Relaxed crystal structures

HgZn(SeCN)4 (I-4), relaxed in r2SCAN:
{"group": "I-4", "cell": {"a": 11.305, "c": 4.875}, "sites": [["Hg", "2a", 0, 0, 0], ["Zn", "2c", 0, 0.5, 0.25], ["C", "8g", 0.0698, 0.2839, 0.8914], ["N", "8g", 0.0419, 0.3655, 0.0213], ["Se", "8g", 0.1156, 0.1601, 0.687]]}

Zn(SeCN)2 (Fdd2), relaxed in r2SCAN:
{"group": "Fdd2", "cell": {"a": 15.933, "b": 8.016, "c": 12.948}, "sites": [["Zn", "8a", 0, 0, 0], ["N", "16b", 0.1026, -0.0237, 0.0798], ["C", "16b", 0.1723, -0.0145, 0.1064], ["Se", "16b", 0.2791, -0.0023, 0.1472]]}

MgZn(SeCN)4 (P-1), relaxed in r2SCAN:
{"group": "P-1", "cell": {"a": 5.807, "b": 7.581, "c": 7.763, "alpha": 89.58, "beta": 57.76, "gamma": 88.98}, "sites": [["Zn", "1a", 0, 0, 0], ["Mg", "1g", 0, 0.5, 0.5], ["Se", "2i", 0.0574, 0.179, 0.2898], ["C", "2i", 0.3933, 0.1078, 0.212], ["N", "2i", 0.6121, 0.0572, 0.1597], ["Se", "2i", 0.0459, 0.3179, 0.7967], ["C", "2i", 0.3791, 0.3884, 0.7184], ["N", "2i", 0.5967, 0.4375, 0.6641]]}

CdZn(SeCN)4 (P1), relaxed in r2SCAN:
{"group": "P1", "cell": {"a": 5.754, "b": 7.272, "c": 8.233, "alpha": 88.47, "beta": 83.21, "gamma": 87.18}, "sites": [["Cd", "1a", 0.975, 0.012, 0.03], ["Zn", "1a", 0.4071, 0.5409, 0.5003], ["C", "1a", 0.0517, 0.3048, 0.7043], ["C", "1a", 0.3289, 0.2677, 0.2018], ["C", "1a", 0.4951, 0.8186, 1.0494], ["C", "1a", 0.8796, 0.708, 0.511], ["N", "1a", 0.1683, 0.2005, 0.158], ["N", "1a", 0.2156, 0.3838, 0.6498], ["N", "1a", 0.6997, 0.6423, 0.5489], ["N", "1a", 0.6449, 0.8763, 0.1152], ["Se", "1a", 0.1501, 0.8154, 0.4513], ["Se", "1a", 0.2706, 0.7271, 0.9478], ["Se", "1a", 0.5848, 0.3651, 0.2605], ["Se", "1a", 0.7935, 0.1901, 0.7814]]}

CaZn(SeCN)4 (P1), relaxed in r2SCAN:
{"group": "P1", "cell": {"a": 5.854, "b": 7.408, "c": 8.143, "alpha": 83.21, "beta": 80.29, "gamma": 79.36}, "sites": [["Ca", "1a", 0.975, 0.012, 0.03], ["Zn", "1a", 0.4309, 0.5135, 0.4305], ["C", "1a", 0.076, 0.2973, 0.6374], ["C", "1a", 0.3588, 0.2716, 0.1367], ["C", "1a", 0.5317, 0.81, 0.9641], ["C", "1a", 0.8707, 0.6885, 0.4177], ["N", "1a", 0.2008, 0.2165, 0.1024], ["N", "1a", 0.2384, 0.3702, 0.5861], ["N", "1a", 0.7012, 0.6227, 0.4503], ["N", "1a", 0.6619, 0.8544, 0.0407], ["Se", "1a", 0.1258, 0.798, 0.3677], ["Se", "1a", 0.3323, 0.7454, 0.8488], ["Se", "1a", 0.6141, 0.3483, 0.1798], ["Se", "1a", 0.8255, 0.1914, 0.7091]]}

MgZn(SeCN)4 (R3), relaxed in r2SCAN:
{"group": "R3", "cell": {"a": 8.278, "c": 15.903}, "sites": [["Zn", "3a", 0, 0, 0], ["Mg", "3a", 0, 0, 0.6922], ["N", "3a", 0, 0, 0.1186], ["C", "3a", 0, 0, 0.1928], ["Se", "3a", 0, 0, 0.3027], ["Se", "9b", 0.3205, 0.0933, 0.9429], ["C", "9b", 0.2785, 0.1402, 0.8374], ["N", "9b", 0.2369, 0.1479, 0.7682]]}

MgZn(SeCN)4 (P1), relaxed in r2SCAN:
{"group": "P1", "cell": {"a": 5.789, "b": 6.963, "c": 8.129, "alpha": 86.34, "beta": 85.34, "gamma": 79.2}, "sites": [["Mg", "1a", 0, 0, 0], ["Zn", "1a", 0.406, 0.5283, 0.4373], ["C", "1a", 0.0762, 0.3115, 0.6536], ["C", "1a", 0.3522, 0.2357, 0.1423], ["C", "1a", 0.5635, 0.8057, 0.9548], ["C", "1a", 0.8491, 0.7121, 0.4196], ["N", "1a", 0.198, 0.1767, 0.0914], ["N", "1a", 0.2333, 0.3825, 0.5949], ["N", "1a", 0.6808, 0.6471, 0.4596], ["N", "1a", 0.7207, 0.8604, 0.0071], ["Se", "1a", 0.1022, 0.8202, 0.359], ["Se", "1a", 0.3278, 0.7212, 0.8722], ["Se", "1a", 0.6019, 0.3147, 0.2123], ["Se", "1a", 0.8286, 0.2106, 0.7344]]}

MgZn(SeCN)4 (P-1), relaxed in r2SCAN:
{"group": "P-1", "cell": {"a": 5.893, "b": 8.28, "c": 6.026, "alpha": 100.8, "beta": 77.42, "gamma": 79.67}, "sites": [["Zn", "1a", 0, 0, 0], ["Mg", "1c", 0, 0.5, 0], ["Se", "2i", 0.2831, 0.1758, 0.7452], ["C", "2i", 0.5606, 0.1075, 0.8118], ["N", "2i", 0.747, 0.0577, 0.8419], ["Se", "2i", 0.7422, 0.3173, 0.2763], ["C", "2i", 0.8119, 0.383, 0.5488], ["N", "2i", 0.8467, 0.4282, 0.7311]]}

CaZn(SeCN)4 (P-1), relaxed in r2SCAN:
{"group": "P-1", "cell": {"a": 5.805, "b": 8.639, "c": 6.429, "alpha": 102, "beta": 77.21, "gamma": 80.62}, "sites": [["Zn", "1a", 0, 0, 0], ["Ca", "1c", 0, 0.5, 0], ["Se", "2i", 0.2883, 0.1597, 0.7454], ["C", "2i", 0.565, 0.0953, 0.8124], ["N", "2i", 0.7493, 0.0477, 0.8466], ["Se", "2i", 0.7303, 0.302, 0.271], ["C", "2i", 0.8087, 0.3622, 0.5254], ["N", "2i", 0.8479, 0.4026, 0.6967]]}

CaZn(SeCN)4 (I-4), relaxed in r2SCAN:
{"group": "I-4", "cell": {"a": 11.938, "c": 4.459}, "sites": [["Zn", "2a", 0, 0, 0], ["Ca", "2c", 0, 0.5, 0.25], ["C", "8g", 0.0802, 0.2579, 0.8644], ["N", "8g", 0.055, 0.3444, -0.0348], ["Se", "8g", 0.121, 0.1274, 0.6934]]}

CaZn(SeCN)4 (P-1), relaxed in r2SCAN:
{"group": "P-1", "cell": {"a": 5.866, "b": 8.439, "c": 8.138, "alpha": 75.74, "beta": 52.48, "gamma": 70.54}, "sites": [["Zn", "1a", 0, 0, 0], ["Ca", "1c", 0, 0.5, 0], ["Se", "2i", -0.054, 0.1823, 0.2849], ["C", "2i", 0.3258, 0.1209, 0.1943], ["N", "2i", 0.5724, 0.0785, 0.138], ["Se", "2i", -0.124, 0.7295, 0.293], ["C", "2i", 0.2417, 0.6368, 0.229], ["N", "2i", 0.4815, 0.5763, 0.1837]]}
